Relaxed structures from a DFT study of these cases:
- an N vacancy with added 2 H near the interface of Si3N4 on Si(001)
- an N vacancy near the interface of Si3N4 on Si(001)

They can include metastable forms and reference structures, such as a clean host or a free molecule. Learned potentials proposed many of the starting structures, and made any amorphous part.

A periodic cell (H20N71Si163, net moment 1 μB), relaxed in r2SCAN:
254
Lattice="11.5491 0 0 0 11.5491 0 0.5542 0.4135 28.1478" pbc="T T T"
N 6.845 3.518 0.026
Si 6.555 8.939 0.049
N 11.386 5.011 0.082
N 6.552 10.627 0.127
H 0.085 5.98 0.246
N 4.024 3.918 0.466
N 4.152 0.215 0.577
Si 9.706 0.444 0.799
Si 9.914 4.544 0.981
Si 9.707 8.451 0.982
Si 2.465 3.449 1.144
Si 5.628 3.788 1.214
Si 2.544 11.51 1.242
Si 2.811 7.719 1.326
Si 5.642 11.407 1.414
Si 5.205 7.826 1.55
Si 9.963 2.359 2.216
Si 2.12 5.659 2.341
Si 9.764 6.378 2.379
Si 5.879 5.8 2.507
Si 9.624 10.196 2.486
Si 5.988 1.911 2.576
Si 2.162 9.63 2.578
Si 2.263 1.798 2.705
Si 5.713 9.672 2.932
Si 8.033 2.161 3.721
Si 0.183 6.055 3.7
Si 0.199 2.147 3.784
Si 7.868 6.045 3.772
Si 0.098 9.882 3.765
Si 3.962 5.77 3.887
Si 7.821 9.846 3.956
Si 4.143 1.931 4.052
Si 3.838 9.733 4.222
Si 0.188 4.108 5.105
Si 7.931 4.077 5.115
Si 0.171 7.926 5.14
Si 0.169 0.225 5.187
Si 7.895 0.272 5.221
Si 7.854 7.884 5.241
Si 4.049 3.927 5.3
Si 3.952 7.699 5.319
Si 4.005 0.124 5.489
Si 9.836 4.06 6.508
Si 9.814 7.863 6.549
Si 9.816 0.186 6.589
Si 2.067 4.035 6.562
Si 6.023 4.035 6.558
Si 5.935 7.843 6.6
Si 2.025 7.85 6.614
Si 2.015 0.208 6.683
Si 6.014 0.194 6.676
Si 9.823 2.155 7.908
Si 9.827 5.949 7.924
Si 9.818 9.781 7.938
Si 2.047 2.157 7.984
Si 5.984 2.151 7.975
Si 2.065 5.936 7.96
Si 5.978 5.936 7.957
Si 2.075 9.777 7.969
Si 5.98 9.769 7.965
Si 4.018 2.161 9.291
Si 7.922 2.155 9.304
Si 11.695 2.158 9.345
Si 7.907 5.949 9.298
Si 11.72 5.939 9.333
Si 4.022 5.966 9.287
Si 4.029 9.791 9.297
Si 7.899 9.765 9.32
Si 11.725 9.762 9.344
Si 4.031 0.196 10.597
Si 7.909 0.2 10.603
Si 11.728 0.188 10.627
Si 4.017 4.075 10.678
Si 7.898 4.065 10.702
Si 11.727 4.069 10.737
Si 7.906 7.84 10.691
Si 11.74 7.834 10.73
Si 4.035 7.867 10.688
Si 5.968 0.233 11.922
Si 2.117 0.221 11.959
Si 5.939 4.079 12.036
Si 5.973 7.847 12.046
Si 9.815 11.692 11.976
Si 2.126 4.093 12.087
Si 9.808 4.076 12.085
Si 9.807 7.821 12.083
Si 2.131 7.86 12.102
Si 6.045 9.862 13.249
Si 5.901 2.126 13.331
Si 9.83 2.075 13.289
Si 2.094 9.874 13.331
Si 2.162 2.123 13.355
Si 9.826 9.78 13.363
Si 5.934 5.946 13.495
Si 9.793 5.952 13.542
Si 2.157 5.96 13.568
Si 4.109 9.999 14.51
Si 7.877 2.011 14.551
Si 11.76 2.062 14.623
Si 7.903 9.761 14.699
Si 11.736 9.833 14.74
Si 4.03 2.216 14.805
Si 7.827 5.863 14.902
Si 11.741 5.985 14.906
Si 4.095 5.997 15.016
Si 11.693 3.905 16.047
Si 4.142 8.233 15.959
Si 7.933 11.732 15.986
Si 4.103 11.777 16.047
Si 7.877 3.753 16.068
Si 7.781 7.873 16.148
Si 11.693 11.778 16.079
Si 11.838 7.983 16.215
Si 4.076 3.986 16.458
H 9.624 9.786 17.168
Si 9.806 3.19 17.281
Si 9.754 8.292 17.303
Si 2.144 11.585 17.289
Si 9.755 0.716 17.4
Si 2.352 8.575 17.385
Si 6.066 11.693 17.382
Si 1.922 3.732 17.541
Si 5.911 8.526 17.469
Si 6.176 3.245 17.636
H 2.054 2.262 17.907
N 6.079 10.128 18.185
N 2.09 10.115 18.25
N 6.259 1.563 18.445
N 2.75 7.343 18.546
N 5.639 7.361 18.735
H 6.386 6.68 18.84
H 0.471 0.89 18.885
N 9.77 4.026 18.862
H 11.571 7.181 18.93
H 6.815 10.077 18.905
N 6.637 4.33 18.963
N 1.305 4.57 18.994
Si 4.173 6.804 19.413
N 4.002 5.073 19.46
N 11.071 9.898 19.515
Si 1.346 7.295 19.569
Si 9.798 8.665 19.611
Si 9.813 11.121 19.577
Si 8.212 4.057 19.691
Si 11.299 4.191 19.741
Si 1.212 10.128 19.786
N 8.63 9.951 20.076
Si 6.394 1.67 20.214
Si 5.352 4.27 20.201
Si 2.454 4.902 20.3
Si 11.907 1.117 20.359
N 1.641 8.716 20.54
N 7.795 2.612 20.637
N 11.889 2.788 20.603
N 5.078 2.674 20.705
N 10.331 0.588 20.828
N 1.739 6.333 20.876
H 3.977 10.246 20.882
N 1.512 11.469 20.908
N 9.293 7.711 20.994
H 9.725 1.349 21.131
N 8.382 5.035 21.108
H 6.079 8.618 21.071
N 4.157 7.151 21.191
N 10.956 5.024 21.259
N 5.978 0.526 21.497
Si 2.584 7.733 21.545
H 6.5 5.764 21.612
Si 8.309 9.144 21.605
N 5.769 5.066 21.681
Si 9.605 6.115 21.694
N 3.07 4.339 21.825
N 6.584 9.16 21.773
N 3.968 10.368 21.897
Si 11.214 3.462 22.033
Si 8.248 3.588 22.024
Si 4.868 1.757 22.158
Si 4.274 5.68 22.221
Si 5.684 10.539 22.301
Si 2.632 11.431 22.279
N 3.158 1.534 22.382
N 9.741 2.801 22.423
H 11.584 8.749 22.488
Si 2.493 3.066 22.842
H 10.995 11.487 22.82
N 11.303 7.956 23.054
N 2.411 8.074 23.134
N 0.799 2.99 23.19
N 8.947 9.505 23.227
N 9.296 6.384 23.431
N 7.943 3.793 23.741
N 5.428 2.007 23.814
Si 9.813 8.061 23.836
N 10.882 11.477 23.835
N 8.208 0.923 23.86
Si 9.068 2.405 23.934
N 4.208 5.921 23.922
Si 1.1 7.41 23.935
N 2.102 10.812 23.86
N 6.039 10.799 24.009
N 1.349 5.765 24.08
Si 9.214 11.052 24.179
H 4.436 7.902 24.254
Si 6.574 0.858 24.447
N 3.06 3.5 24.38
Si 2.664 9.219 24.358
H 0.584 5.253 24.51
Si 8.38 5.31 24.494
Si 2.812 5.178 24.744
N 4.299 8.793 24.721
Si 11.965 2.715 24.83
Si 0.785 11.508 24.798
N 7.034 6.289 24.893
Si 5.488 5.618 25.023
N 10.259 2.489 25.084
Si 4.452 2.771 25.068
N 1.395 8.396 25.347
Si 5.554 9.748 25.3
N 1.272 1.464 25.539
N 10.089 8.375 25.562
N 5.225 4.115 25.79
N 11.94 4.064 25.886
N 8.794 10.815 25.857
N 9.11 4.869 26.023
N 6.567 0.993 26.19
N 11.882 10.684 26.171
N 3.911 1.708 26.315
Si 10.303 3.707 26.256
N 6.974 8.821 26.293
Si 11.655 9.006 26.281
Si 8.812 9.205 26.361
N 2.801 5.319 26.484
Si 6.757 7.058 26.453
N 4.744 10.561 26.532
N 5.184 6.495 26.575
Si 2.292 1.697 26.941
Si 5.028 0.618 27.004
H 4.039 10.018 27.013
Si 7.996 11.922 27.031
Si 4.428 5.041 27.07
Si 1.403 4.555 27.151
H 10.275 3.249 27.643
Si 8.574 5.069 27.689
N 7.782 6.568 27.697
Si 11.994 11.051 27.844
N 9.033 1.314 27.894
N 2.043 3.165 27.936
H 2.988 8.32 28.043
N 11.601 9.218 28.049
N 2.031 11.867 28.002
H 7.735 2.963 28.116
H 8.375 7.298 28.08
N 8.836 8.986 28.072

A periodic cell (H20N71Si163, charge +2, net moment 1 μB), relaxed in r2SCAN:
254
Lattice="11.5491 0 0 0 11.5491 0 0.5542 0.4135 28.1478" pbc="T T T"
N 6.842 3.52 0.033
Si 6.548 8.941 0.049
N 11.39 5.001 0.102
N 6.557 10.631 0.143
H 0.07 5.979 0.242
N 4.018 3.912 0.473
N 4.147 0.211 0.588
Si 9.711 0.429 0.804
Si 9.91 4.535 0.98
Si 9.702 8.443 0.973
Si 2.461 3.44 1.145
Si 5.622 3.787 1.218
Si 2.54 11.512 1.248
Si 2.802 7.719 1.331
Si 5.638 11.407 1.422
Si 5.197 7.826 1.552
Si 9.954 2.349 2.237
Si 2.114 5.658 2.35
Si 9.755 6.373 2.392
Si 5.87 5.799 2.511
Si 9.621 10.171 2.506
Si 5.983 1.912 2.587
Si 2.152 9.624 2.591
Si 2.257 1.8 2.722
Si 5.705 9.664 2.942
Si 8.024 2.161 3.736
Si 0.177 6.049 3.701
Si 0.195 2.146 3.796
Si 7.858 6.045 3.776
Si 0.09 9.882 3.775
Si 3.956 5.768 3.893
Si 7.806 9.854 3.966
Si 4.139 1.934 4.062
Si 3.826 9.74 4.23
Si 0.178 4.111 5.12
Si 7.922 4.08 5.126
Si 0.161 7.923 5.15
Si 0.16 0.226 5.202
Si 7.888 0.276 5.236
Si 7.848 7.883 5.248
Si 4.042 3.929 5.313
Si 3.952 7.695 5.324
Si 4 0.124 5.502
Si 9.826 4.065 6.518
Si 9.807 0.19 6.601
Si 2.061 4.039 6.571
Si 6.019 4.04 6.569
Si 5.928 7.849 6.606
Si 2.018 7.859 6.614
Si 9.804 7.869 6.555
Si 2.007 0.213 6.691
Si 6.008 0.197 6.687
Si 9.815 2.159 7.917
Si 9.816 5.956 7.934
Si 9.812 9.785 7.946
Si 2.039 2.161 7.99
Si 5.978 2.154 7.984
Si 2.061 5.942 7.963
Si 5.971 5.941 7.966
Si 2.072 9.781 7.974
Si 5.975 9.771 7.974
Si 4.01 2.168 9.294
Si 7.915 2.162 9.311
Si 11.686 2.165 9.348
Si 4.014 5.975 9.29
Si 7.898 5.965 9.31
Si 11.712 5.951 9.334
Si 4.023 9.793 9.301
Si 7.893 9.768 9.329
Si 11.718 9.765 9.347
Si 4.026 0.201 10.594
Si 7.903 0.204 10.606
Si 11.723 0.194 10.625
Si 4.006 4.081 10.677
Si 7.887 4.075 10.703
Si 11.72 4.076 10.735
Si 11.736 7.841 10.735
Si 4.029 7.872 10.693
Si 7.899 7.854 10.714
Si 5.959 0.244 11.92
Si 2.111 0.228 11.952
Si 5.929 4.093 12.032
Si 9.812 11.7 11.974
Si 2.116 4.103 12.085
Si 9.799 4.092 12.081
Si 9.811 7.828 12.101
Si 2.126 7.859 12.105
Si 5.955 7.857 12.064
Si 2.155 2.127 13.345
Si 5.896 2.139 13.32
Si 9.811 2.087 13.274
Si 2.089 9.882 13.321
Si 6.036 9.883 13.257
Si 9.818 9.796 13.373
Si 5.927 5.948 13.503
Si 2.152 5.962 13.573
Si 9.792 5.954 13.555
Si 7.865 2.025 14.549
Si 4.089 9.997 14.518
Si 11.742 2.083 14.599
Si 7.893 9.764 14.707
Si 11.748 9.82 14.746
Si 4.025 2.24 14.791
Si 7.821 5.867 14.907
Si 11.746 5.98 14.919
Si 4.085 5.99 15.024
Si 4.106 0.261 16.044
Si 4.149 8.228 15.959
Si 7.898 11.74 15.976
Si 11.576 0.26 16.053
Si 7.873 3.761 16.071
Si 11.691 3.892 16.059
Si 7.777 7.875 16.149
Si 11.83 7.979 16.23
Si 4.089 3.975 16.474
Si 2.058 11.493 17.128
H 9.62 9.791 17.165
Si 9.796 3.194 17.288
Si 9.744 8.298 17.311
Si 9.69 0.725 17.425
Si 2.361 8.566 17.377
Si 6.057 11.696 17.409
Si 1.936 3.683 17.537
Si 5.912 8.525 17.479
Si 6.185 3.243 17.65
H 2.079 2.161 17.834
N 6.066 10.129 18.194
N 2.065 10.166 18.219
N 6.261 1.561 18.456
N 2.762 7.35 18.537
N 5.645 7.359 18.737
H 6.397 6.684 18.848
H 0.488 0.887 18.891
N 9.773 4.019 18.867
H 11.583 7.161 18.898
H 6.776 10.078 18.939
N 6.641 4.328 18.97
N 1.328 4.497 18.991
Si 4.182 6.799 19.419
N 4.008 5.069 19.455
N 11.059 9.896 19.507
Si 1.349 7.296 19.55
Si 9.781 8.659 19.619
Si 9.797 11.112 19.592
Si 8.214 4.053 19.702
Si 11.301 4.171 19.75
Si 1.19 10.135 19.791
N 8.618 9.947 20.084
Si 6.394 1.667 20.233
Si 5.356 4.269 20.21
Si 2.465 4.888 20.297
Si 11.907 1.112 20.372
N 1.653 8.718 20.508
N 7.796 2.608 20.644
N 11.884 2.776 20.618
N 5.076 2.672 20.711
N 10.327 0.587 20.824
N 1.738 6.326 20.848
H 3.976 10.248 20.888
N 1.509 11.463 20.91
N 9.283 7.705 20.995
H 9.727 1.349 21.14
N 8.384 5.029 21.115
H 6.056 8.593 21.107
N 4.152 7.148 21.19
N 10.959 5.017 21.258
N 5.972 0.522 21.506
Si 2.579 7.73 21.536
H 6.501 5.764 21.623
Si 8.296 9.135 21.618
N 5.767 5.068 21.686
Si 9.606 6.111 21.7
N 3.068 4.338 21.828
N 6.573 9.154 21.783
N 3.963 10.365 21.903
Si 11.21 3.458 22.047
Si 8.246 3.585 22.034
Si 4.862 1.754 22.168
Si 4.271 5.679 22.23
Si 5.678 10.534 22.312
Si 2.631 11.428 22.29
N 3.151 1.533 22.383
N 9.738 2.795 22.432
H 11.573 8.766 22.518
Si 2.488 3.065 22.85
H 10.993 11.478 22.828
N 11.292 7.948 23.048
N 2.396 8.072 23.122
N 0.794 2.988 23.202
N 8.941 9.5 23.233
N 9.293 6.379 23.434
N 7.937 3.79 23.749
N 5.422 2.004 23.821
Si 9.807 8.054 23.841
N 10.877 11.472 23.843
N 8.202 0.918 23.865
Si 9.061 2.401 23.944
N 4.201 5.922 23.929
Si 1.09 7.402 23.93
N 2.095 10.808 23.863
N 6.032 10.796 24.018
N 1.343 5.758 24.08
Si 9.209 11.049 24.183
H 4.428 7.895 24.264
N 3.057 3.498 24.386
Si 2.655 9.212 24.353
Si 6.569 0.854 24.453
H 0.575 5.25 24.51
Si 8.372 5.31 24.498
N 4.288 8.791 24.722
Si 11.957 2.711 24.841
Si 2.805 5.176 24.75
Si 0.78 11.505 24.804
N 7.027 6.291 24.899
Si 5.482 5.617 25.029
N 10.25 2.485 25.096
Si 4.449 2.77 25.074
N 1.387 8.389 25.34
Si 5.543 9.745 25.307
N 1.267 1.459 25.547
N 10.083 8.371 25.566
N 5.221 4.113 25.797
N 11.93 4.059 25.9
N 8.792 10.813 25.864
N 9.101 4.873 26.028
N 6.566 0.989 26.199
N 11.883 10.675 26.177
N 3.908 1.705 26.323
Si 10.292 3.709 26.261
N 6.968 8.822 26.302
Si 11.651 8.997 26.278
Si 8.806 9.202 26.363
N 2.795 5.314 26.491
Si 6.749 7.058 26.46
N 4.744 10.555 26.549
N 5.177 6.493 26.584
Si 2.288 1.693 26.945
Si 5.024 0.615 27.009
H 4.021 10.02 27.012
Si 7.995 11.918 27.033
Si 4.423 5.038 27.075
Si 1.4 4.55 27.158
H 10.242 3.256 27.654
Si 8.565 5.073 27.691
N 7.771 6.57 27.709
Si 11.998 11.034 27.848
N 9.036 1.302 27.911
N 2.039 3.159 27.944
H 2.973 8.32 28.05
N 2.024 11.865 28.015
H 7.722 2.963 28.111
H 8.367 7.3 28.088
N 8.831 8.987 28.076
N 11.6 9.204 28.052

A periodic cell (H20N71Si163, charge +3), relaxed in r2SCAN:
254
Lattice="11.5491 0 0 0 11.5491 0 0.5542 0.4135 28.1478" pbc="T T T"
N 6.845 3.521 0.035
Si 6.546 8.942 0.041
N 11.4 4.993 0.117
H 0.054 5.981 0.223
N 6.564 10.634 0.151
N 4.018 3.905 0.475
N 4.147 0.208 0.592
Si 9.714 0.42 0.802
Si 9.912 4.528 0.976
Si 9.7 8.44 0.962
Si 2.462 3.43 1.14
Si 5.622 3.785 1.215
Si 2.54 11.513 1.246
Si 2.799 7.719 1.331
Si 5.639 11.406 1.421
Si 5.197 7.827 1.548
Si 9.951 2.342 2.246
Si 2.114 5.658 2.354
Si 9.752 6.371 2.397
Si 5.868 5.799 2.511
Si 9.619 10.158 2.514
Si 5.985 1.911 2.591
Si 2.147 9.619 2.598
Si 2.256 1.801 2.73
Si 5.702 9.657 2.946
Si 8.023 2.158 3.741
Si 0.176 6.042 3.699
Si 0.195 2.143 3.8
Si 7.856 6.042 3.776
Si 0.084 9.881 3.777
Si 3.956 5.763 3.894
Si 7.8 9.856 3.97
Si 4.14 1.934 4.063
Si 3.821 9.745 4.231
Si 0.176 4.11 5.128
Si 7.92 4.079 5.131
Si 0.157 0.224 5.208
Si 7.889 0.275 5.244
Si 0.159 7.919 5.153
Si 4.041 3.926 5.32
Si 3.957 7.69 5.325
Si 7.847 7.88 5.252
Si 4 0.121 5.508
Si 9.824 4.063 6.522
Si 9.804 0.191 6.606
Si 2.061 4.038 6.575
Si 6.019 4.038 6.572
Si 2.017 7.865 6.612
Si 5.928 7.851 6.608
Si 9.801 7.87 6.557
Si 2.004 0.216 6.693
Si 6.007 0.197 6.691
Si 9.814 2.157 7.923
Si 9.814 5.955 7.936
Si 9.814 9.786 7.949
Si 2.039 2.16 7.994
Si 5.976 2.152 7.988
Si 2.065 5.944 7.962
Si 5.969 5.939 7.968
Si 2.075 9.784 7.976
Si 5.976 9.771 7.977
Si 4.01 2.169 9.296
Si 7.913 2.163 9.314
Si 4.014 5.979 9.291
Si 7.897 5.967 9.311
Si 11.712 5.956 9.332
Si 4.024 9.793 9.303
Si 7.894 9.768 9.33
Si 11.717 9.766 9.348
Si 11.685 2.166 9.35
Si 4.027 0.201 10.593
Si 7.904 0.203 10.606
Si 11.727 0.195 10.625
Si 4.006 4.082 10.675
Si 7.886 4.075 10.703
Si 11.722 4.078 10.732
Si 11.74 7.844 10.734
Si 4.03 7.874 10.694
Si 7.899 7.855 10.713
Si 5.958 0.244 11.92
Si 2.113 0.229 11.953
Si 5.928 4.097 12.031
Si 9.812 11.701 11.973
Si 2.117 4.106 12.084
Si 9.8 4.096 12.078
Si 9.811 7.829 12.098
Si 2.128 7.86 12.106
Si 5.955 7.859 12.065
Si 2.157 2.13 13.342
Si 5.897 2.142 13.316
Si 9.814 2.089 13.27
Si 2.09 9.883 13.32
Si 6.037 9.884 13.257
Si 9.821 9.796 13.369
Si 5.928 5.95 13.502
Si 2.154 5.964 13.572
Si 9.795 5.957 13.552
Si 7.865 2.028 14.546
Si 4.089 10.001 14.522
Si 11.745 2.085 14.597
Si 7.894 9.765 14.705
Si 11.746 9.821 14.744
Si 4.026 2.244 14.789
Si 7.822 5.869 14.905
Si 11.749 5.982 14.918
Si 4.086 5.992 15.025
Si 4.11 0.267 16.043
Si 11.577 0.26 16.048
Si 4.152 8.229 15.957
Si 7.904 11.742 15.971
Si 7.876 3.763 16.069
Si 11.693 3.894 16.057
Si 7.781 7.876 16.145
Si 11.833 7.981 16.229
Si 4.091 3.976 16.474
Si 2.06 11.503 17.132
H 9.619 9.791 17.16
Si 9.799 3.195 17.287
Si 9.747 8.3 17.311
Si 9.694 0.727 17.424
Si 2.365 8.57 17.378
Si 6.061 11.698 17.408
Si 1.937 3.681 17.536
Si 5.915 8.526 17.479
Si 6.189 3.244 17.651
H 2.081 2.152 17.823
N 6.071 10.131 18.188
N 2.068 10.171 18.216
N 6.265 1.562 18.454
N 2.764 7.352 18.533
N 5.646 7.36 18.734
H 6.401 6.688 18.849
H 0.491 0.891 18.89
N 9.775 4.017 18.866
H 11.586 7.161 18.891
H 6.77 10.08 18.943
N 6.643 4.328 18.968
N 1.331 4.49 18.989
Si 4.183 6.799 19.418
N 4.01 5.069 19.452
Si 1.351 7.296 19.547
N 11.06 9.898 19.503
Si 9.781 8.662 19.619
Si 9.798 11.113 19.592
Si 8.216 4.053 19.701
Si 11.303 4.17 19.751
Si 1.191 10.136 19.792
N 8.618 9.948 20.083
Si 6.396 1.668 20.234
Si 5.357 4.269 20.209
Si 2.467 4.886 20.296
Si 11.908 1.113 20.373
N 1.655 8.718 20.505
N 7.797 2.608 20.643
N 11.887 2.777 20.621
N 5.077 2.672 20.709
N 10.328 0.589 20.822
N 1.739 6.325 20.844
H 3.974 10.242 20.891
N 1.509 11.463 20.911
N 9.284 7.707 20.994
H 9.727 1.351 21.137
N 8.384 5.03 21.113
H 6.051 8.585 21.117
N 4.154 7.148 21.189
N 10.96 5.018 21.257
N 5.973 0.522 21.506
Si 2.579 7.729 21.533
H 6.501 5.765 21.621
Si 8.294 9.135 21.616
N 5.768 5.068 21.686
Si 9.607 6.112 21.697
N 3.069 4.338 21.829
N 6.573 9.154 21.784
N 3.962 10.364 21.905
Si 11.209 3.459 22.048
Si 8.246 3.587 22.033
Si 4.861 1.755 22.166
Si 4.271 5.678 22.23
Si 5.677 10.534 22.311
Si 2.631 11.429 22.29
N 3.151 1.533 22.384
N 9.737 2.797 22.434
H 11.572 8.763 22.51
Si 2.486 3.065 22.85
H 10.993 11.48 22.829
N 11.292 7.948 23.046
N 2.397 8.07 23.12
N 0.793 2.99 23.205
N 8.941 9.502 23.232
N 9.291 6.381 23.432
N 7.935 3.793 23.749
N 5.422 2.004 23.822
Si 9.806 8.055 23.836
N 10.876 11.474 23.843
N 8.201 0.919 23.867
Si 9.058 2.403 23.943
N 4.201 5.921 23.93
Si 1.09 7.401 23.926
N 2.094 10.808 23.864
N 6.03 10.797 24.02
N 1.341 5.757 24.082
Si 9.208 11.05 24.18
H 4.426 7.896 24.266
Si 2.654 9.211 24.35
N 3.054 3.497 24.389
Si 6.568 0.855 24.451
H 0.571 5.248 24.503
Si 8.37 5.314 24.494
Si 2.804 5.175 24.749
N 4.286 8.791 24.727
Si 11.954 2.71 24.842
Si 0.779 11.503 24.802
N 7.025 6.293 24.901
Si 5.481 5.616 25.029
N 10.245 2.485 25.1
Si 4.448 2.769 25.072
N 1.387 8.386 25.338
Si 5.541 9.745 25.305
N 1.263 1.457 25.55
N 10.082 8.369 25.565
N 5.221 4.111 25.799
N 11.926 4.056 25.907
N 8.795 10.814 25.864
N 9.1 4.88 26.027
N 6.567 0.988 26.202
N 11.883 10.673 26.177
N 3.908 1.703 26.324
Si 10.286 3.712 26.259
N 6.969 8.823 26.305
Si 11.65 8.993 26.271
Si 8.807 9.202 26.358
N 2.794 5.311 26.493
Si 6.747 7.057 26.461
N 5.176 6.491 26.589
N 4.751 10.551 26.559
Si 2.288 1.69 26.941
Si 5.026 0.614 27.007
H 4.013 10.022 27.005
Si 7.997 11.918 27.029
Si 4.423 5.034 27.073
Si 1.401 4.546 27.159
H 10.22 3.266 27.659
Si 8.563 5.078 27.686
N 7.766 6.572 27.716
Si 12.001 11.025 27.845
N 9.039 1.299 27.917
N 2.039 3.154 27.946
N 2.022 11.865 28.019
H 7.716 2.964 28.097
H 8.367 7.302 28.088
H 2.966 8.315 28.051
N 8.831 8.989 28.075
N 11.602 9.198 28.051
